Relaxed surfaces of NbCuPtS4 (I-4)

Miller indices refer to the conventional cell with roughly a = 7.6 Å, c = 5.5 Å. A slab's termination, or an adsorbate's site, needn't be the most stable one. Unless it was free, the lattice is the bulk crystal's, which may come from another functional.

A (110) slab (6 Cu, 6 Nb, 6 Pt and 24 S atoms), relaxed in r2SCAN with the first 20 atoms held:
42
Lattice="6.0244 0 0 0.7288 9.9784 0 0 0 30.7444" pbc="T T F"
S 4.877 1.027 11.784
S 2.229 6.016 11.784
Pt 3.012 0 12.711
Pt 0.364 4.989 12.711
S 4.493 4.02 13.639
S 1.845 9.009 13.639
S 3.847 0.406 14.84
S 1.199 5.395 14.84
Cu 0 0 15.372
Nb 4.701 2.495 15.372
Cu 3.377 4.989 15.372
Nb 2.053 7.484 15.372
S 0.884 2.031 15.904
S 4.261 7.02 15.904
S 3.553 3.521 17.106
S 0.906 8.51 17.106
Pt 1.688 2.495 18.033
Pt 5.065 7.484 18.033
S 5.817 1.525 18.96
S 3.169 6.515 18.96
S 3.238 3.188 8.432
S 3.403 6.505 8.411
S 0.351 1.554 8.468
S 6.093 8.056 9.174
Pt 2.417 1.383 9.449
Cu 4.789 2.45 9.964
Nb 3.404 4.984 10.008
Cu 2.058 7.375 9.982
Nb 0.823 9.912 10.101
S 5.657 4.547 10.554
S 3.074 9.373 10.625
S 2.485 2.899 20.193
S 5.858 7.768 20.201
Nb 6.728 9.936 20.613
Nb 3.399 5.009 20.717
Cu 1.995 7.388 20.707
Cu 4.608 2.443 20.964
S 2.867 9.428 21.063
S 5.438 4.463 21.49
Pt 3.867 0.278 22.123
S 2.269 5.96 22.415
S 5.778 1.362 22.579

A (110) slab (6 Cu, 6 Nb, 6 Pt and 24 S atoms), relaxed in r2SCAN with the first 20 atoms held:
42
Lattice="5.6483 0 0 0 10.6429 0 0 0 30.7444" pbc="T T F"
S 1.38 4.789 11.784
S 4.204 10.111 11.784
Pt 1.412 2.661 12.711
Pt 4.236 7.982 12.711
S 1.38 0.532 13.639
S 4.204 5.853 13.639
S 1.445 3.588 14.84
S 4.269 8.91 14.84
Cu 0 0 15.372
Nb 2.824 0 15.372
Nb 0 5.321 15.372
Cu 2.824 5.321 15.372
S 4.269 1.733 15.904
S 1.445 7.055 15.904
S 4.204 4.789 17.106
S 1.38 10.111 17.106
Pt 4.236 2.661 18.033
Pt 1.412 7.982 18.033
S 4.204 0.532 18.96
S 1.38 5.853 18.96
S 1.454 4.893 8.161
S 4.316 0.62 8.368
Pt 1.57 7.073 8.584
S 1.485 9.175 9.193
S 4.346 3.653 9.548
Cu 0.043 5.432 9.853
Cu 2.883 0.074 10.022
Nb 0.008 0.047 10.064
Nb 2.865 5.228 10.093
S 4.281 7.089 10.549
S 1.476 1.808 10.555
S 4.281 3.554 20.195
S 1.476 8.835 20.189
Nb 2.865 5.415 20.651
Nb 0.008 10.596 20.681
Cu 2.883 10.569 20.723
Cu 0.043 5.211 20.891
S 4.346 6.99 21.196
S 1.485 1.468 21.551
Pt 1.57 3.57 22.161
S 4.316 10.023 22.376
S 1.454 5.75 22.583

A (110) slab (3 Cu, 3 Nb, 3 Pt and 12 S atoms), relaxed in r2SCAN with the first 9 atoms held:
21
Lattice="5.6483 0 0 2.8241 5.3215 0 0 0 29.817" pbc="T T F"
S 7.028 4.789 11.784
Pt 1.412 2.661 12.711
S 1.38 0.532 13.639
S 7.093 3.588 14.84
Cu 0 0 15.372
Nb 2.824 0 15.372
S 4.269 1.733 15.904
S 4.204 4.789 17.106
Pt 4.236 2.661 18.033
S 7.124 4.863 8.121
Pt 4.365 1.738 8.58
S 4.299 3.634 9.666
Cu 2.867 0.054 9.882
Nb 2.819 5.305 10.083
S 1.487 1.758 10.556
S 4.165 0.501 18.858
S 4.345 3.467 20.206
Nb 2.878 5.279 20.546
Cu 5.716 5.273 20.713
S 1.454 1.592 21.17
S 7.202 4.756 22.291

A (121) slab (4 Cu, 4 Nb, 4 Pt and 16 S atoms), relaxed in r2SCAN with the first 10 atoms held:
28
Lattice="6.0244 0 0 -2.0527 9.1829 0 0 0 26.1508" pbc="T T F"
Cu 2.648 7.15 11.004
S 0.47 6.511 11.202
S 2.208 0.686 12.285
Nb 0 0 12.45
S 3.764 6.935 12.978
Pt -0.364 5.608 13.172
S 1.501 4.234 13.333
Cu 1.324 2.033 13.895
S 5.17 1.394 14.094
S 4.856 4.752 15.176
S -0.529 5.089 7.56
S 4.119 2.054 8.198
Cu 0.01 3.055 8.4
Pt 3.512 4.278 8.604
S 2.91 6.526 8.69
Nb 1.05 5.367 9.306
S 1.74 3.169 9.729
Pt 3.237 1.464 10.277
S 5.033 0.115 10.375
Nb 2.675 4.018 15.358
S 4.072 8.094 15.661
Pt 4.295 0.354 15.975
S 2.351 1.703 15.982
Cu 3.846 6.205 16.875
S 1.817 5.188 17.031
Nb -1.039 8.689 17.636
S 1.232 8.385 17.689
S -1.542 7.011 18.979

A (101) slab (6 Cu, 6 Nb, 6 Pt and 24 S atoms), relaxed in r2SCAN with the first 18 atoms held:
42
Lattice="7.5257 0 0 0 9.4095 0 0 0 28.3324" pbc="T T F"
Cu 0 1.695 11.907
Cu 3.763 6.4 11.907
S 0.849 3.805 12.049
S 4.612 8.509 12.049
S 6.676 1.242 13.972
S 2.913 5.947 13.972
Nb 0 3.39 14.166
Nb 3.763 8.095 14.166
S 2.161 0.232 14.812
S 5.924 4.937 14.812
Pt 3.763 4.238 15.296
Pt 0 8.943 15.296
S 1.602 3.578 15.831
S 5.365 8.283 15.831
Cu 3.763 0.381 16.425
Cu 0 5.086 16.425
S 4.612 2.49 16.567
S 0.849 7.195 16.567
S 3.966 5.846 7.664
S 1.437 9.08 7.764
Cu 2.455 7.255 8.509
S 3.091 2.561 9.322
Nb 3.563 4.79 9.605
S 6.531 7.265 9.681
Nb 0.293 9.166 9.718
S 6.126 1.397 10.094
S 1.973 6.338 10.504
Pt 3.894 0.866 10.725
Pt 7.371 5.561 10.917
S 5.226 4.799 11.252
S 1.757 0.302 11.456
S 5.919 5.478 18.285
Nb 3.796 2.059 18.703
Nb 0.412 6.71 18.74
S 3.427 9.19 18.688
Pt 4.775 7.336 19.124
S 1.738 2.906 19.237
Pt 7.234 3.878 19.2
S 6.794 8.494 19.533
S 2.694 6.331 19.724
Cu 3.331 4.285 20.066
S 5.237 3.101 20.251

A (100) slab (4 Cu, 4 Nb, 4 Pt and 16 S atoms), relaxed in r2SCAN:
28
Lattice="5.6483 0 0 0 7.5257 0 0 0 29.2723" pbc="T T F"
S 4.354 6.699 7.372
S 1.471 1.589 8.103
Cu 2.829 7.439 8.903
Nb 5.643 7.476 8.997
Pt 1.404 3.605 9.166
S 1.445 5.828 9.764
S 4.141 0.825 10.571
S 1.312 2.802 11.221
S 4.271 5.361 11.908
Nb 2.815 3.762 12.74
Pt 4.221 7.52 12.739
Cu 5.64 3.765 12.778
S 4.248 2.158 13.597
S 1.399 4.609 14.358
S 4.223 6.679 14.914
S 1.424 1.605 15.675
Nb 5.639 0.001 16.532
Pt 1.397 3.768 16.534
Cu 2.816 7.524 16.495
S 1.447 5.927 17.364
S 4.136 0.961 18.051
S 1.317 2.938 18.701
S 4.269 5.46 19.508
Pt 4.228 0.158 20.106
Nb 2.819 3.813 20.275
Cu 0.005 3.849 20.369
S 4.295 2.174 21.17
S 1.53 4.59 21.9
